Relaxed structures: P63/mmc Ru(0001) on R32 Ni3S2(10-11)

12 cells of Ru(0001) on 5 of Ni3S2(10-11), with [11-20] along [1-210]; the film is strained by +4.8% and +1.9% in the plane and −1.5% along its normal. The learned potential PET-MAD placed the film on the substrate, for up to three pairs of terminations. DFT then relaxed up to 6 Å on each side of the interface, with the rest of the substrate held and the rest of the film rigid, and the same atoms of each slab alone.

The interface (Ni45Ru72S30), relaxed in r2SCAN+rVV10:
147
Lattice="-3.9824 4.0212 0 -12.142 -8.0423 0 0 0 35.84" pbc="T T F"
S -11.127 -6.992 6.691
S -11.088 -2.97 6.691
S -7.066 -2.97 6.691
S -7.027 1.051 6.691
S -3.006 1.051 6.691
Ni -13.108 -3.802 6.824
Ni -9.087 -3.802 6.824
Ni -9.048 0.219 6.824
Ni -5.027 0.219 6.824
Ni -1.005 0.219 6.824
Ni -15.066 -4.97 7.683
Ni -11.044 -4.97 7.683
Ni -11.005 -0.949 7.683
Ni -6.984 -0.949 7.683
Ni -2.962 -0.949 7.683
S -13.041 -4.945 8.714
S -9.02 -4.945 8.714
S -8.981 -0.924 8.714
S -4.96 -0.924 8.714
S -4.921 3.098 8.714
Ni -12.021 -6.933 8.781
Ni -11.982 -2.912 8.781
Ni -7.96 -2.912 8.781
Ni -7.921 1.109 8.781
Ni -3.9 1.109 8.781
Ni -13.07 -3.977 10.713
Ni -9.048 -3.977 10.713
Ni -9.009 0.044 10.713
Ni -4.988 0.044 10.713
Ni -0.967 0.044 10.713
S -11.075 -7.001 10.758
S -11.036 -2.98 10.758
S -7.015 -2.979 10.758
S -6.976 1.042 10.758
S -2.955 1.042 10.758
Ni -15.069 -5.009 11.737
Ni -11.048 -5.009 11.737
Ni -11.009 -0.988 11.737
Ni -6.987 -0.988 11.737
Ni -2.966 -0.988 11.737
Ni -12.088 -6.994 12.749
S -13.058 -4.986 12.721
S -9.046 -4.988 12.726
S -9.014 -0.957 12.739
S -4.993 -0.965 12.745
S -4.95 3.042 12.719
Ni -12.046 -2.96 12.763
Ni -8.03 -2.963 12.769
Ni -3.978 1.036 12.757
Ni -7.988 1.059 12.765
S -11.1 -7.054 14.727
Ni -13.075 -4.003 14.719
Ni -9.142 -3.999 14.708
Ni -1.011 -0.002 14.701
Ni -9.082 0.06 14.716
S -6.983 1.047 14.748
S -2.996 1.01 14.742
S -11.099 -2.977 14.801
S -7.138 -2.983 14.828
Ni -5.027 0.024 14.776
Ni -15.079 -5.024 15.744
Ni -11.037 -5.125 15.806
Ni -2.958 -0.971 15.845
Ni -11.101 -0.959 15.937
Ni -7.008 -1.014 15.911
S -13.106 -5.112 16.634
Ni -12.188 -7.064 16.699
S -9.048 -0.783 16.735
Ni -7.969 1.075 16.724
Ni -12.024 -3.149 16.841
Ni -8.42 -2.887 16.76
S -4.993 -0.995 16.831
Ni -3.955 1.142 16.779
S -9.13 -4.987 16.856
S -5.022 3.09 16.904
Ru -10.238 -4.006 18.756
Ru -6.962 -0.618 18.817
Ru -1.534 0.673 18.804
Ru -6.256 1.991 18.752
Ru -3.522 2.766 18.796
Ru -11.013 -6.673 18.887
Ru -13.016 -4.662 18.856
Ru -12.329 -1.901 18.91
Ru -9.613 -1.334 18.861
Ru -4.328 -0.083 18.882
Ru -7.547 -3.366 18.956
Ru -4.9 -2.708 18.958
Ru -5.803 0.495 20.843
Ru -3.096 1.159 20.848
Ru -5.081 3.16 20.829
Ru -12.56 -6.228 20.859
Ru -9.885 -5.513 20.895
Ru -14.532 -4.194 20.87
Ru -11.822 -3.543 20.881
Ru -9.156 -2.904 20.886
Ru -6.483 -2.179 20.914
Ru -3.756 -1.55 20.892
Ru -11.125 -0.882 20.938
Ru -8.459 -0.228 20.892
Ru -11.002 -6.676 22.967
Ru -12.983 -4.676 22.961
Ru -10.3 -3.992 22.976
Ru -7.603 -3.324 22.985
Ru -4.917 -2.66 22.969
Ru -12.302 -2.002 22.966
Ru -9.578 -1.334 22.977
Ru -6.901 -0.631 22.972
Ru -4.233 0.033 22.963
Ru -1.54 0.684 22.951
Ru -6.196 2.033 22.959
Ru -3.538 2.71 22.95
Ru -12.535 -6.215 25.063
Ru -9.848 -5.544 25.063
Ru -14.526 -4.204 25.063
Ru -11.839 -3.534 25.063
Ru -9.152 -2.864 25.063
Ru -6.464 -2.194 25.063
Ru -3.777 -1.523 25.063
Ru -11.143 -0.853 25.063
Ru -8.455 -0.183 25.063
Ru -5.768 0.487 25.063
Ru -3.081 1.157 25.063
Ru -5.072 3.168 25.063
Ru -10.981 -6.67 27.18
Ru -12.972 -4.66 27.18
Ru -10.285 -3.99 27.18
Ru -7.597 -3.319 27.18
Ru -4.91 -2.649 27.18
Ru -12.276 -1.979 27.18
Ru -9.589 -1.309 27.18
Ru -6.901 -0.639 27.18
Ru -4.214 0.031 27.18
Ru -1.527 0.702 27.18
Ru -6.205 2.042 27.18
Ru -3.518 2.712 27.18
Ru -12.53 -6.21 29.193
Ru -9.843 -5.54 29.193
Ru -14.521 -4.2 29.193
Ru -11.834 -3.529 29.193
Ru -9.147 -2.859 29.193
Ru -6.459 -2.189 29.193
Ru -3.772 -1.519 29.193
Ru -11.138 -0.849 29.193
Ru -8.45 -0.178 29.193
Ru -5.763 0.492 29.193
Ru -3.076 1.162 29.193
Ru -5.067 3.173 29.193

The strained slab of P63/mmc Ru(0001) alone (Ru72), relaxed in r2SCAN+rVV10:
72
Lattice="-3.9824 4.0212 0 -12.142 -8.0423 0 0 0 24" pbc="T T F"
Ru -10.931 -6.644 6.862
Ru -12.922 -4.634 6.862
Ru -10.235 -3.964 6.862
Ru -7.547 -3.293 6.862
Ru -4.86 -2.623 6.862
Ru -12.226 -1.953 6.862
Ru -9.538 -1.283 6.862
Ru -6.851 -0.613 6.862
Ru -4.164 0.057 6.862
Ru -1.476 0.728 6.862
Ru -6.155 2.068 6.862
Ru -3.467 2.738 6.862
Ru -12.478 -6.185 8.851
Ru -9.79 -5.515 8.851
Ru -14.469 -4.175 8.851
Ru -11.782 -3.504 8.851
Ru -9.094 -2.834 8.851
Ru -6.407 -2.164 8.851
Ru -3.719 -1.494 8.851
Ru -11.085 -0.824 8.851
Ru -8.398 -0.153 8.851
Ru -5.71 0.517 8.851
Ru -3.023 1.187 8.851
Ru -5.014 3.198 8.851
Ru -10.93 -6.644 10.947
Ru -12.921 -4.633 10.947
Ru -10.234 -3.963 10.947
Ru -7.546 -3.293 10.947
Ru -4.859 -2.622 10.947
Ru -12.225 -1.952 10.947
Ru -9.538 -1.282 10.947
Ru -6.85 -0.612 10.947
Ru -4.163 0.058 10.947
Ru -1.475 0.729 10.947
Ru -6.154 2.069 10.947
Ru -3.467 2.739 10.947
Ru -12.476 -6.181 13.039
Ru -9.789 -5.511 13.039
Ru -14.468 -4.17 13.039
Ru -11.78 -3.5 13.039
Ru -9.093 -2.83 13.039
Ru -6.405 -2.16 13.039
Ru -3.718 -1.49 13.039
Ru -11.084 -0.819 13.039
Ru -8.397 -0.149 13.039
Ru -5.709 0.521 13.039
Ru -3.022 1.191 13.039
Ru -5.013 3.202 13.039
Ru -10.922 -6.637 15.156
Ru -12.914 -4.626 15.156
Ru -10.226 -3.956 15.156
Ru -7.539 -3.286 15.156
Ru -4.851 -2.615 15.156
Ru -12.217 -1.945 15.156
Ru -9.53 -1.275 15.156
Ru -6.843 -0.605 15.156
Ru -4.155 0.065 15.156
Ru -1.468 0.735 15.156
Ru -6.146 2.076 15.156
Ru -3.459 2.746 15.156
Ru -12.471 -6.176 17.169
Ru -9.784 -5.506 17.169
Ru -14.463 -4.166 17.169
Ru -11.775 -3.496 17.169
Ru -9.088 -2.825 17.169
Ru -6.4 -2.155 17.169
Ru -3.713 -1.485 17.169
Ru -11.079 -0.815 17.169
Ru -8.392 -0.145 17.169
Ru -5.704 0.526 17.169
Ru -3.017 1.196 17.169
Ru -5.008 3.206 17.169
